Relaxed surfaces of SmPd2Pb (P63/mmc)

Miller indices refer to the conventional cell with roughly a = 4.7 Å, c = 9.1 Å. A slab's termination, or an adsorbate's site, needn't be the most stable one. Unless it was free, the lattice is the bulk crystal's, which may come from another functional.

A (10-12) slab (16 Pb, 32 Pd and 16 Sm atoms), relaxed in r2SCAN:
64
Lattice="4.6977 0 0 0 24.2297 0 0 0 27.5813" pbc="T T F"
Pd 0 1.034 7.925
Pd 2.349 2.995 8.139
Sm 0 22.176 8.948
Pd 2.349 8.137 8.996
Pb 0 18.748 9.001
Pd 2.349 20.225 8.955
Pb 2.349 0.497 9.123
Pb 0 6.616 9.076
Sm 0 10.038 9.079
Pb 2.349 13.112 9.486
Sm 0 15.371 9.744
Pd 2.349 17.368 9.728
Sm 0 3.185 9.835
Pd 2.349 5.249 9.786
Pd 2.349 10.453 10.71
Pd 2.349 22.425 10.727
Pd 0 0.259 10.81
Pd 0 12.367 10.79
Pd 0 5.502 11.74
Sm 2.349 7.536 11.734
Pd 0 17.54 11.666
Sm 2.349 19.552 11.704
Pb 2.349 15.949 12.157
Pb 2.349 4.156 12.431
Pb 0 10.087 12.45
Pb 0 22.275 12.465
Sm 2.349 0.542 12.716
Pd 0 2.475 12.734
Pd 0 14.53 12.742
Sm 2.349 12.553 12.916
Pd 0 19.678 13.655
Pd 0 7.584 13.777
Pd 2.349 21.749 13.804
Pd 2.349 9.655 13.926
Sm 0 16.779 14.665
Pd 2.349 2.628 14.847
Pd 2.349 14.803 14.84
Sm 0 4.561 14.865
Pb 0 0.947 15.15
Pb 2.349 7.058 15.117
Pb 2.349 19.246 15.131
Pb 0 13.384 15.425
Sm 0 21.797 15.847
Pd 2.349 23.831 15.841
Sm 0 9.781 15.878
Pd 2.349 11.793 15.915
Pd 2.349 4.845 16.771
Pd 2.349 16.965 16.791
Pd 0 6.908 16.855
Pd 0 18.88 16.871
Sm 2.349 1.918 17.746
Sm 2.349 13.962 17.838
Pd 0 24.084 17.795
Pd 0 11.965 17.853
Pb 0 16.221 18.095
Pb 0 4.606 18.458
Sm 2.349 19.295 18.502
Pb 2.349 22.717 18.505
Sm 2.349 7.157 18.633
Pd 0 9.108 18.626
Pb 2.349 10.584 18.58
Pd 0 21.196 18.585
Pd 0 2.108 19.443
Pd 2.349 4.069 19.657

A (10-12) slab (8 Pb, 16 Pd and 8 Sm atoms), relaxed in r2SCAN with the first 12 atoms held:
32
Lattice="4.6977 0 0 0 12.1149 0 0 0 26.5443" pbc="T T F"
Pd 0 5.418 11.813
Sm 2.349 7.402 11.781
Pb 2.349 3.918 12.284
Pb 0 9.975 12.284
Sm 2.349 0.434 12.786
Pd 0 2.417 12.754
Pd 0 7.564 13.758
Pd 2.349 9.654 13.823
Pd 2.349 2.686 14.828
Sm 0 4.669 14.795
Pb 0 1.185 15.298
Pb 2.349 7.243 15.298
Pd 0 0.938 7.907
Pd 2.349 2.919 8.099
Sm 0 9.998 8.895
Pd 2.349 8.023 8.995
Pb 2.349 0.454 9.143
Pb 0 6.555 9.116
Sm 0 3.111 9.802
Pd 2.349 5.155 9.762
Pd 2.349 10.257 10.69
Pd 0 0.21 10.818
Sm 0 9.807 15.814
Pd 2.349 11.809 15.834
Pd 2.349 4.874 16.828
Pd 0 6.84 16.939
Sm 2.349 1.961 17.726
Pd 0 12.026 17.778
Pb 0 4.286 18.296
Pb 2.349 10.621 18.477
Sm 2.349 7.198 18.61
Pd 0 9.162 18.578

A (10-13) slab (20 Pb, 40 Pd and 20 Sm atoms), relaxed in r2SCAN:
80
Lattice="4.6977 0 0 0 30.3002 0 0 0 27.5115" pbc="T T F"
Pb 0 2.973 8.14
Pb 2.349 8.594 8.711
Pb 0 23.602 8.746
Sm 2.349 5.172 8.769
Pd 2.349 15.366 8.839
Pd 0 0.239 8.926
Pd 0 10.049 8.904
Sm 0 20.21 9.016
Pd 2.349 25.092 8.964
Pd 2.349 1.952 9.136
Pd 0 7.109 9.12
Sm 2.349 12.003 9.214
Pd 2.349 22.106 9.234
Sm 0 27.021 9.303
Pd 0 17.223 9.358
Pb 0 14.46 9.819
Pb 2.349 29.484 9.764
Pd 0 11.906 10.999
Pd 2.349 6.892 11.087
Sm 2.349 17.031 11.105
Pd 2.349 27.016 11.087
Pb 0 5.268 11.224
Pd 0 22.051 11.189
Sm 0 1.723 11.276
Pd 2.349 3.719 11.454
Sm 0 8.871 11.484
Pd 2.349 13.897 11.466
Pd 0 28.981 11.518
Pd 0 18.964 11.568
Pb 2.349 20.627 11.644
Sm 2.349 24.054 11.561
Pb 2.349 11.383 12.676
Pb 0 26.479 12.734
Pd 2.349 8.606 13.448
Sm 0 13.743 13.39
Sm 2.349 28.859 13.548
Pd 0 3.69 13.578
Pd 0 23.762 13.57
Pd 2.349 18.722 13.706
Pb 2.349 2.04 13.756
Pd 2.349 15.659 13.805
Pb 0 17.19 13.756
Pd 0 0.391 13.933
Pd 0 10.619 13.942
Sm 2.349 5.522 13.963
Sm 0 20.638 14.122
Pd 2.349 25.775 14.064
Pb 0 7.902 14.777
Pb 2.349 22.998 14.835
Pb 2.349 13.754 15.868
Pd 0 15.417 15.944
Pd 0 5.4 15.994
Sm 2.349 10.327 15.95
Pd 2.349 20.483 16.046
Sm 0 25.51 16.027
Pd 2.349 0.362 16.057
Sm 0 2.358 16.235
Pd 0 12.33 16.322
Pb 0 29.113 16.288
Pd 2.349 7.365 16.424
Sm 2.349 17.35 16.406
Pd 2.349 27.489 16.424
Pd 0 22.475 16.513
Pb 2.349 4.897 17.747
Pb 0 19.921 17.692
Sm 0 7.36 18.208
Pd 0 17.157 18.154
Pd 2.349 12.275 18.277
Sm 2.349 22.378 18.297
Pd 2.349 2.129 18.375
Pd 0 27.272 18.392
Pd 2.349 9.289 18.547
Sm 0 14.171 18.495
Pd 0 3.842 18.586
Pd 0 24.332 18.607
Pd 2.349 19.015 18.672
Sm 2.349 29.208 18.742
Pb 0 10.779 18.766
Pb 2.349 25.787 18.8
Pb 0 1.108 19.372

A (11-20) slab (10 Pb, 20 Pd and 10 Sm atoms), relaxed in r2SCAN:
40
Lattice="8.1366 0 0 0 8.9758 0 0 0 24.8553" pbc="T T F"
Pb 4.068 0 7.541
Pb 4.068 4.488 7.541
Pd 1.367 0.813 7.9
Sm 6.824 2.244 7.891
Pd 1.367 3.675 7.9
Pd 6.77 5.301 7.9
Sm 1.313 6.732 7.891
Pd 6.77 8.163 7.9
Pd 5.376 0.789 10.028
Sm 2.741 2.244 10.047
Pd 5.376 3.699 10.028
Pd 2.761 5.277 10.028
Sm 5.396 6.732 10.047
Pd 2.761 8.187 10.028
Pb 0 0 10.133
Pb 0 4.488 10.133
Pb 4.068 0 12.428
Pd 1.401 0.812 12.428
Sm 6.789 2.244 12.428
Pd 1.401 3.676 12.428
Pb 4.068 4.488 12.428
Pd 6.736 5.3 12.428
Sm 1.348 6.732 12.428
Pd 6.736 8.164 12.428
Pb 0 0 14.723
Pb 0 4.488 14.723
Pd 5.376 0.789 14.828
Sm 2.741 2.244 14.809
Pd 5.376 3.699 14.828
Pd 2.761 5.277 14.828
Sm 5.396 6.732 14.809
Pd 2.761 8.187 14.828
Pd 1.367 0.813 16.956
Sm 6.824 2.244 16.965
Pd 1.367 3.675 16.956
Pd 6.77 5.301 16.956
Sm 1.313 6.732 16.965
Pd 6.77 8.163 16.956
Pb 4.068 0 17.314
Pb 4.068 4.488 17.314

A (10-10) slab (12 Pb, 24 Pd and 12 Sm atoms), relaxed in r2SCAN:
48
Lattice="8.9758 0 0 0 9.3953 0 0 0 27.6649" pbc="T T F"
Pb 5.106 0.031 7.619
Pb 8.358 0.031 7.619
Sm 2.244 2.35 9.229
Sm 2.244 7.047 9.164
Pd 5.323 7.157 9.207
Pd 8.14 7.157 9.207
Pd 5.315 2.271 9.253
Pd 8.149 2.271 9.253
Pd 0.798 0 10.256
Pd 3.69 0 10.256
Pd 0.76 4.696 10.321
Pd 3.728 4.696 10.321
Sm 6.732 4.708 10.33
Sm 6.732 0.009 10.638
Pb 0.148 2.331 11.833
Pb 4.339 2.331 11.833
Pb 0.154 7.061 11.76
Pb 4.334 7.061 11.76
Pd 5.299 4.694 13.063
Pd 8.165 4.694 13.063
Sm 2.244 0.015 13.212
Pd 5.266 0.003 13.193
Pd 8.198 0.003 13.193
Sm 2.244 4.678 13.167
Sm 6.732 2.368 14.498
Pd 0.778 7.044 14.472
Pd 3.71 7.044 14.472
Sm 6.732 7.031 14.453
Pd 0.811 2.352 14.602
Pd 3.677 2.352 14.602
Pb 4.636 4.715 15.832
Pb 8.827 4.715 15.832
Pb 4.641 9.381 15.904
Pb 8.822 9.381 15.904
Sm 2.244 7.037 17.027
Sm 2.244 2.338 17.335
Pd 5.248 2.35 17.343
Pd 8.216 2.35 17.343
Pd 5.286 7.047 17.409
Pd 8.178 7.047 17.409
Sm 6.732 4.697 18.436
Pd 0.827 4.776 18.412
Pd 3.661 4.776 18.412
Sm 6.732 -0.001 18.501
Pd 0.836 9.285 18.458
Pd 3.652 9.285 18.458
Pb 0.618 7.015 20.046
Pb 3.87 7.015 20.046

A (10-11) slab (12 Pb, 24 Pd and 12 Sm atoms), relaxed in r2SCAN:
48
Lattice="9.3953 0 0 2.3488 9.8548 0 0 0 26.5764" pbc="T T F"
Pb 9.417 4.736 7.863
Sm 2.321 1.454 8.386
Sm 7.064 1.388 8.452
Pd 2.315 9.463 8.891
Pd 7.063 9.472 8.855
Pb 9.39 7.817 9.16
Pd 2.265 4.192 9.41
Pd 7.148 4.191 9.382
Pb 4.691 8.13 9.487
Pd 4.668 2.322 9.817
Pd 9.408 2.324 9.794
Pd 2.327 6.89 10.449
Pd 7.061 6.905 10.45
Sm 4.727 5.026 11.063
Sm 9.352 5.008 11.243
Pb 7.017 2.445 11.517
Pb 2.369 2.494 11.555
Sm 2.308 9.639 11.712
Sm 7.091 9.676 11.662
Pd 9.397 7.773 12.208
Pd 4.689 7.715 12.299
Pd 9.39 2.603 13.015
Pd 4.695 2.65 13.096
Pb 2.35 6.397 13.25
Pb 7.045 6.595 13.326
Pd 2.352 0.487 13.48
Pd 7.052 0.534 13.561
Pd 4.706 5.277 14.277
Pd 9.393 5.218 14.368
Sm 2.305 3.316 14.914
Sm 7.087 3.353 14.865
Pb 4.677 0.643 15.022
Pb 9.425 0.692 15.059
Sm 9.439 7.983 15.334
Sm 4.668 7.965 15.513
Pd 2.334 6.087 16.126
Pd 7.068 6.101 16.127
Pd 2.378 0.815 16.759
Pd 7.034 0.813 16.783
Pb 4.705 4.862 17.09
Pd 2.247 8.801 17.195
Pd 7.13 8.799 17.166
Pb 9.401 5.175 17.416
Pd 2.332 3.519 17.721
Pd 7.081 3.528 17.685
Sm 9.378 1.749 18.124
Sm 4.726 1.683 18.19
Pb 9.374 8.255 18.713

A (21-30) slab (28 Pb, 56 Pd and 28 Sm atoms), relaxed in r2SCAN:
112
Lattice="8.9758 0 0 0 24.8577 0 0 0 26.2237" pbc="T T F"
Pb 5.096 0.045 7.581
Pb 8.368 0.045 7.581
Sm 2.244 22.247 8.383
Sm 2.244 9.738 8.523
Pd 5.345 9.73 8.512
Pd 8.119 9.73 8.512
Pd 5.338 22.262 8.456
Pd 8.126 22.262 8.456
Pd 0.812 7.108 8.937
Pd 3.676 7.108 8.937
Sm 6.732 7.177 8.936
Pd 0.806 19.593 8.913
Pd 3.682 19.593 8.913
Sm 6.732 19.638 8.945
Pb 4.628 4.434 9.069
Pb 8.836 4.434 9.069
Pb 4.589 16.884 9.081
Pb 8.875 16.884 9.081
Sm 2.244 1.802 9.763
Pd 5.234 1.763 9.763
Pd 8.23 1.763 9.763
Sm 2.244 14.256 9.941
Pd 5.266 14.282 9.901
Pd 8.198 14.282 9.901
Pd 0.791 24.099 10.102
Pd 3.697 24.099 10.102
Pd 0.805 11.643 10.271
Pd 3.683 11.643 10.271
Sm 6.732 11.629 10.259
Sm 6.732 23.981 10.457
Pb 0.174 21.397 10.843
Pb 4.314 21.397 10.843
Pb 0.119 8.897 10.894
Pb 4.369 8.897 10.894
Sm 2.244 6.136 11.275
Pd 5.289 6.19 11.307
Pd 8.175 6.19 11.307
Sm 2.244 18.585 11.296
Pd 5.281 18.636 11.276
Pd 8.183 18.636 11.276
Pd 0.742 3.558 11.695
Pd 3.746 3.558 11.695
Sm 6.732 3.542 11.825
Pd 0.778 16.048 11.781
Pd 3.71 16.048 11.781
Sm 6.732 16.014 11.811
Pb 0.106 0.899 12.318
Pb 4.382 0.899 12.318
Pb 4.59 13.369 12.388
Pb 8.874 13.369 12.388
Sm 2.244 10.728 12.833
Pd 5.317 10.699 12.807
Pd 8.147 10.699 12.807
Sm 2.244 23.092 12.916
Pd 5.286 23.128 12.882
Pd 8.178 23.128 12.882
Pd 0.798 20.373 13.342
Pd 3.69 20.373 13.342
Sm 6.732 20.409 13.308
Pd 0.829 7.945 13.417
Pd 3.659 7.945 13.417
Sm 6.732 7.915 13.39
Pb 0.102 5.274 13.836
Pb 4.386 5.274 13.836
Pb 4.594 17.744 13.906
Pb 8.869 17.744 13.906
Sm 2.244 2.63 14.413
Pd 5.266 2.595 14.442
Pd 8.198 2.595 14.442
Sm 2.244 15.102 14.399
Pd 5.23 15.085 14.529
Pd 8.234 15.085 14.529
Pd 0.793 0.008 14.947
Pd 3.695 0.008 14.947
Sm 6.732 0.058 14.928
Pd 0.801 12.453 14.917
Pd 3.687 12.453 14.917
Sm 6.732 12.508 14.949
Pb 4.607 9.746 15.329
Pb 8.856 9.746 15.329
Pb 4.661 22.104 15.381
Pb 8.802 22.104 15.381
Sm 2.244 19.52 15.767
Sm 2.244 7.014 15.965
Pd 5.293 7.001 15.952
Pd 8.171 7.001 15.952
Pd 5.279 19.402 16.122
Pd 8.185 19.402 16.122
Pd 0.778 4.361 16.323
Pd 3.71 4.361 16.323
Sm 6.732 4.387 16.283
Sm 6.732 16.841 16.46
Pd 0.746 16.88 16.461
Pd 3.742 16.88 16.461
Pb 0.101 1.759 17.142
Pb 4.387 1.759 17.142
Pb 0.14 14.21 17.154
Pb 4.348 14.21 17.154
Sm 2.244 11.467 17.288
Pd 5.3 11.536 17.287
Pd 8.164 11.536 17.287
Sm 2.244 23.863 17.279
Pd 5.294 23.908 17.31
Pd 8.17 23.908 17.31
Pd 0.857 8.913 17.712
Pd 3.631 8.913 17.712
Sm 6.732 8.905 17.7
Pd 0.85 21.239 17.768
Pd 3.638 21.239 17.768
Sm 6.732 21.254 17.841
Pb 0.608 18.598 18.643
Pb 3.88 18.598 18.643

A (11-21) slab (20 Pb, 40 Pd and 20 Sm atoms), relaxed in r2SCAN:
80
Lattice="10.1308 0 0 3.5959 14.9034 0 0 0 26.8216" pbc="T T F"
Pb 0.749 0.238 7.776
Pd 6.625 10.222 8.228
Pd 9.863 2.727 8.287
Sm 6.74 13.056 8.621
Pb 3.876 1.699 8.653
Sm 9.963 5.661 8.698
Pb 11.226 9.387 8.735
Pd 2.172 3.897 8.907
Pd 9.105 11.307 8.908
Pd 2.448 7.036 9.238
Pd 9.302 14.516 9.234
Sm 11.706 12.686 9.432
Sm 4.822 5.135 9.551
Pb 4.326 10.786 9.612
Pd 8.467 0.653 9.72
Pb 7.607 3.366 9.682
Pd 5.081 8.104 9.86
Pd 7.568 6.253 10.247
Pd 4.269 13.677 10.162
Sm 7.762 9.312 10.58
Sm 0.867 1.909 10.724
Pd 10.164 7.464 10.851
Pd 6.846 14.888 10.907
Pd 3.639 2.987 11.311
Pb 1.965 5.268 11.27
Pd 10.536 10.429 11.329
Pb 8.866 12.727 11.271
Sm 5.959 1.162 11.68
Sm 2.725 8.599 11.772
Pd 2.947 11.637 11.996
Pd 6.155 4.199 12.058
Pb 12.51 14.388 12.248
Pb 5.762 7.009 12.295
Pd 8.579 2.363 12.371
Pd 5.361 9.861 12.378
Sm 8.846 5.339 12.746
Sm 5.547 12.839 12.765
Pd 1.074 3.417 13.205
Pd 7.973 10.864 13.186
Pb 2.945 1.302 13.446
Pb 9.692 8.682 13.376
Pd 11.563 6.566 13.617
Pd 8.26 14.023 13.636
Sm 3.791 4.645 14.075
Sm 10.687 12.048 14.057
Pd 7.276 0.122 14.444
Pb 6.875 2.975 14.527
Pd 4.058 7.621 14.451
Pb 3.723 10.499 14.573
Pd 6.483 5.785 14.764
Pd 13.286 13.25 14.825
Sm 9.913 1.384 15.049
Sm 6.679 8.822 15.142
Pd 8.999 6.997 15.511
Pd 5.697 14.458 15.493
Pb 10.672 4.716 15.552
Pb 7.367 12.161 15.55
Pd 9.387 9.999 15.914
Pd 2.474 2.519 15.97
Sm 11.771 8.075 16.098
Sm 4.876 0.671 16.242
Pd 5.069 3.731 16.575
Pd 11.964 11.21 16.66
Pd 7.557 1.88 16.962
Pb 5.03 6.618 17.139
Pd 4.171 9.331 17.101
Pb 11.907 14.101 17.21
Sm 7.816 4.849 17.27
Sm 4.527 12.201 17.39
Pd 10.19 2.948 17.584
Pd 6.932 10.371 17.587
Pd 10.465 6.087 17.915
Pd 7.129 13.58 17.914
Pb 1.411 0.596 18.086
Sm 2.674 4.323 18.123
Pb 8.762 8.285 18.168
Sm 9.493 11.831 18.2
Pd 2.774 7.257 18.534
Pd 9.608 14.665 18.594
Pb 11.889 9.746 19.046

A (20-23) slab (28 Pb, 56 Pd and 28 Sm atoms), relaxed in r2SCAN:
112
Lattice="9.3953 0 0 2.3488 21.7076 0 0 0 27.2353" pbc="T T F"
Pb 9.396 0.125 7.956
Pb 4.693 16.029 8.625
Pd 4.698 5.913 8.736
Pd 9.395 5.854 8.74
Sm 2.355 13.078 8.708
Sm 7.041 13.093 8.699
Pb 9.399 16.074 8.653
Pd 4.638 20.304 8.658
Pd 9.465 20.297 8.651
Pd 2.442 3.984 8.822
Pd 6.952 3.985 8.826
Sm 7.028 18.341 8.841
Pd 4.693 11.16 8.905
Pd 9.4 11.165 8.906
Sm 2.368 18.397 8.85
Pb 2.35 9.642 9.129
Pb 7.045 9.663 9.139
Pb 9.394 3.312 9.753
Pd 4.698 8.393 10.027
Pd 9.394 8.393 9.999
Sm 2.426 1.067 10.115
Sm 6.969 1.057 10.113
Pd 2.347 15.618 10.129
Pd 7.046 15.607 10.137
Pb 4.696 3.72 10.304
Pd 4.696 13.66 10.303
Pd 9.397 13.668 10.29
Sm 2.307 6.335 10.369
Sm 7.088 6.338 10.37
Pd 7.05 20.784 10.414
Pd 2.343 20.755 10.622
Pb 4.735 19.345 11.195
Pb 9.356 19.298 11.16
Sm 4.689 10.908 11.702
Sm 9.403 10.917 11.697
Pd 2.294 3.564 11.814
Pd 7.1 3.564 11.81
Pd 2.354 8.911 11.925
Pd 7.041 8.918 11.916
Pd 2.351 18.013 11.875
Pd 7.04 17.95 11.887
Pd 4.698 1.458 12.031
Pd 9.395 1.578 11.988
Pb 2.347 13.614 12.088
Pb 7.049 13.597 12.078
Sm 4.685 16.056 12.144
Sm 9.406 16.045 12.161
Pb 4.698 7.574 12.726
Pb 9.394 7.628 12.739
Pd 2.338 6.04 13.326
Pd 7.056 6.038 13.332
Pb 2.349 1.424 13.618
Pb 7.047 1.424 13.618
Pd 4.702 13.307 13.564
Pd 9.393 13.303 13.576
Sm 2.344 20.508 13.564
Sm 7.051 20.502 13.564
Sm 4.703 4.048 13.671
Sm 9.391 4.053 13.672
Pd 2.345 11.249 13.671
Pd 7.049 11.253 13.66
Pd 4.708 18.516 13.909
Pd 9.386 18.518 13.903
Pb 7.048 16.928 14.497
Pb 2.348 16.981 14.509
Sm 2.361 8.499 15.092
Sm 7.036 8.51 15.074
Pb 4.699 10.942 15.147
Pd 4.698 1.27 15.247
Pd 9.395 1.39 15.204
Pb 9.393 10.959 15.157
Pd 9.401 6.605 15.348
Pd 4.693 15.645 15.31
Pd 9.401 15.638 15.319
Pd 4.696 6.543 15.36
Pd 4.752 20.992 15.421
Pd 9.342 20.991 15.425
Sm 2.358 13.648 15.534
Sm 7.039 13.639 15.538
Pb 2.311 5.21 16.041
Pb 7.086 5.258 16.076
Pd 4.703 3.8 16.613
Pd 9.392 3.771 16.821
Pd 2.35 10.896 16.932
Pd 7.045 10.888 16.946
Sm 4.739 18.22 16.866
Sm 9.354 18.218 16.865
Pb 2.35 20.836 16.931
Sm 2.271 1.781 17.121
Sm 7.124 1.791 17.122
Pd 4.7 8.937 17.107
Pd 9.396 8.949 17.099
Pd 2.348 16.163 17.209
Pd 7.048 16.163 17.236
Pb 7.048 21.244 17.482
Pb 4.697 14.914 18.107
Pb 9.397 14.893 18.096
Pd 2.353 13.396 18.33
Pd 7.042 13.391 18.329
Sm 4.678 6.159 18.385
Sm 9.414 6.215 18.395
Pd 4.605 20.572 18.413
Pd 9.49 20.57 18.409
Sm 4.692 11.477 18.527
Sm 9.401 11.463 18.537
Pd 2.349 18.643 18.499
Pd 7.046 18.702 18.495
Pd 2.409 4.252 18.577
Pd 6.977 4.259 18.585
Pb 2.353 8.526 18.61
Pb 7.043 8.481 18.582
Pb 4.697 2.723 19.279

A (10-16) slab (16 Pb, 32 Pd and 16 Sm atoms), relaxed in r2SCAN:
64
Lattice="4.6977 0 0 0 26.0078 0 0 0 25.8466" pbc="T T F"
Pd 2.349 1.719 7.965
Pb 0 3.168 7.993
Sm 2.349 10.279 8.042
Pd 2.349 18.886 8.047
Pb 2.349 16.128 8.131
Pd 2.349 13.351 8.445
Pd 2.349 4.532 8.503
Sm 2.349 21.912 8.519
Pd 0 15.062 9.103
Pb 2.349 25.237 9.13
Pd 0 23.648 9.199
Sm 0 6.381 9.261
Pb 0 12.253 9.268
Pd 0 9.382 9.447
Pd 0 0.731 9.479
Sm 0 18.198 9.572
Sm 2.349 2.548 10.612
Pd 2.349 19.947 10.599
Pd 2.349 11.3 10.678
Pb 2.349 8.487 10.905
Pd 2.349 5.661 11.034
Pb 0 21.538 11.042
Sm 2.349 14.322 11.119
Pd 2.349 23.085 11.112
Pd 0 16.084 11.819
Sm 0 24.861 11.918
Pd 0 7.431 12.002
Pb 0 4.591 12.169
Pb 2.349 17.598 12.194
Pd 0 1.769 12.325
Sm 0 10.56 12.397
Pd 0 19.131 12.444
Pd 2.349 12.351 13.403
Sm 2.349 20.923 13.45
Pd 2.349 3.706 13.522
Pb 2.349 0.884 13.678
Pb 0 13.885 13.653
Pd 2.349 24.051 13.844
Sm 2.349 6.622 13.929
Pd 2.349 15.398 14.027
Pd 0 8.398 14.735
Sm 0 17.16 14.727
Pb 2.349 9.945 14.805
Pd 0 25.822 14.812
Pb 0 22.995 14.941
Sm 0 2.927 15.235
Pd 0 11.535 15.248
Pd 0 20.182 15.169
Sm 2.349 13.285 16.274
Pd 2.349 4.743 16.368
Pd 2.349 22.1 16.4
Pd 2.349 7.835 16.648
Pb 2.349 19.23 16.578
Sm 2.349 25.101 16.586
Pb 0 6.245 16.717
Pd 2.349 16.421 16.744
Pd 0 0.943 17.344
Sm 0 9.571 17.328
Pd 0 18.132 17.402
Pb 0 15.354 17.716
Pd 0 12.597 17.799
Sm 0 21.204 17.805
Pb 2.349 2.306 17.854
Pd 0 3.756 17.882

A (10-12) slab (12 Pb, 24 Pd and 12 Sm atoms), relaxed in RPBE:
48
Lattice="4.796 0 0 0 24.661 0 0 0 24.7399" pbc="T T F"
Pd 0 0.863 7.92
Pd 2.398 2.973 8.089
Pd 2.398 8.241 9.025
Sm 0 10.216 9.04
Pd 2.398 20.511 8.963
Sm 0 22.512 8.983
Pb 0 18.991 9.068
Pb 2.398 0.494 9.247
Pb 0 6.727 9.18
Pb 2.398 13.208 9.383
Sm 0 3.142 9.826
Pd 2.398 5.245 9.781
Pd 2.398 17.55 9.778
Sm 0 15.548 9.914
Pd 2.398 10.578 10.712
Pd 0 12.573 10.822
Pd 2.398 22.708 10.776
Pd 0 0.184 10.9
Pd 0 5.472 11.83
Sm 2.398 7.505 11.837
Pd 0 17.787 11.816
Sm 2.398 19.797 11.763
Pb 0 10.084 12.312
Pb 2.398 3.936 12.37
Pb 2.398 16.267 12.37
Pb 0 22.45 12.427
Sm 2.398 0.367 12.903
Pd 0 2.4 12.909
Pd 0 14.746 12.924
Sm 2.398 12.736 12.977
Pd 0 7.688 13.84
Pd 0 19.961 13.918
Pd 2.398 9.826 13.964
Pd 2.398 21.955 14.028
Sm 0 16.985 14.826
Sm 0 4.73 14.914
Pd 2.398 2.628 14.959
Pd 2.398 14.984 14.962
Pb 2.398 19.326 15.357
Pb 2.398 7.378 15.493
Pb 0 1.145 15.56
Pb 0 13.542 15.671
Sm 0 22.317 15.699
Pd 2.398 24.292 15.715
Sm 0 10.022 15.757
Pd 2.398 12.022 15.777
Pd 2.398 4.899 16.651
Pd 0 7.01 16.82

A (10-12) slab with C added as an adsorbate (1 C, 24 Pb, 48 Pd and 24 Sm atoms), relaxed in RPBE with the first 60 atoms held:
97
Lattice="9.592 0 0 0 24.661 0 0 0 24.7399" pbc="T T F"
Pd 0 0.863 6.67
Pd 4.796 0.863 6.67
Pd 2.398 2.973 6.839
Pd 7.194 2.973 6.839
Pd 2.398 20.511 7.713
Pd 7.194 20.511 7.713
Sm 0 22.512 7.733
Sm 4.796 22.512 7.733
Pd 2.398 8.241 7.775
Pd 7.194 8.241 7.775
Sm 0 10.216 7.79
Sm 4.796 10.216 7.79
Pb 0 18.991 7.818
Pb 4.796 18.991 7.818
Pb 0 6.727 7.93
Pb 4.796 6.727 7.93
Pb 2.398 0.494 7.997
Pb 7.194 0.494 7.997
Pb 2.398 13.208 8.133
Pb 7.194 13.208 8.133
Pd 2.398 5.245 8.531
Pd 7.194 5.245 8.531
Pd 2.398 17.55 8.528
Pd 7.194 17.55 8.528
Sm 0 3.142 8.576
Sm 4.796 3.142 8.576
Sm 0 15.548 8.664
Sm 4.796 15.548 8.664
Pd 2.398 10.578 9.462
Pd 7.194 10.578 9.462
Pd 2.398 22.708 9.526
Pd 7.194 22.708 9.526
Pd 0 0.184 9.65
Pd 4.796 0.184 9.65
Pd 0 12.573 9.572
Pd 4.796 12.573 9.572
Sm 2.398 19.797 10.513
Sm 7.194 19.797 10.513
Pd 0 5.472 10.58
Pd 4.796 5.472 10.58
Sm 2.398 7.505 10.587
Sm 7.194 7.505 10.587
Pd 0 17.787 10.566
Pd 4.796 17.787 10.566
Pb 2.398 3.936 11.12
Pb 7.194 3.936 11.12
Pb 0 10.084 11.062
Pb 4.796 10.084 11.062
Pb 2.398 16.267 11.12
Pb 7.194 16.267 11.12
Pb 0 22.45 11.177
Pb 4.796 22.45 11.177
Sm 2.398 0.367 11.653
Sm 7.194 0.367 11.653
Pd 0 2.4 11.659
Pd 4.796 2.4 11.659
Sm 2.398 12.736 11.727
Sm 7.194 12.736 11.727
Pd 0 14.746 11.674
Pd 4.796 14.746 11.674
Pd 7.194 22.041 12.545
Pd 4.8 7.694 12.598
Pd 9.588 7.694 12.598
Pd 2.398 9.826 12.725
Pd 7.194 9.819 12.721
Pd 0.005 19.94 12.658
Pd 4.791 19.94 12.658
Pd 2.398 21.941 12.719
Sm 4.832 17.031 13.544
Sm 9.556 17.031 13.544
Pd 2.398 2.594 13.692
Pd 7.194 2.568 13.71
Sm 4.798 4.689 13.66
Sm 9.59 4.689 13.66
Pd 2.398 15.016 13.695
Pd 7.194 15.011 13.717
Pb 2.398 19.354 14.139
Pb 2.398 7.34 14.206
Pb 7.194 7.343 14.228
Pb 4.816 1.05 14.271
Pb 9.573 1.05 14.271
Pb 7.194 19.6 14.341
Pb 0.003 13.555 14.42
Pb 4.793 13.556 14.42
Pd 2.398 24.272 14.448
Sm 0.001 10.02 14.514
Sm 4.794 10.02 14.514
Pd 2.398 12.033 14.529
Pd 7.194 12.033 14.519
Pd 7.194 24.179 14.494
Sm 0.026 22.174 14.593
Sm 4.77 22.174 14.593
C 7.194 22.056 14.694
Pd 2.398 4.88 15.397
Pd 7.194 4.867 15.393
Pd 0.006 6.995 15.558
Pd 4.79 6.995 15.558
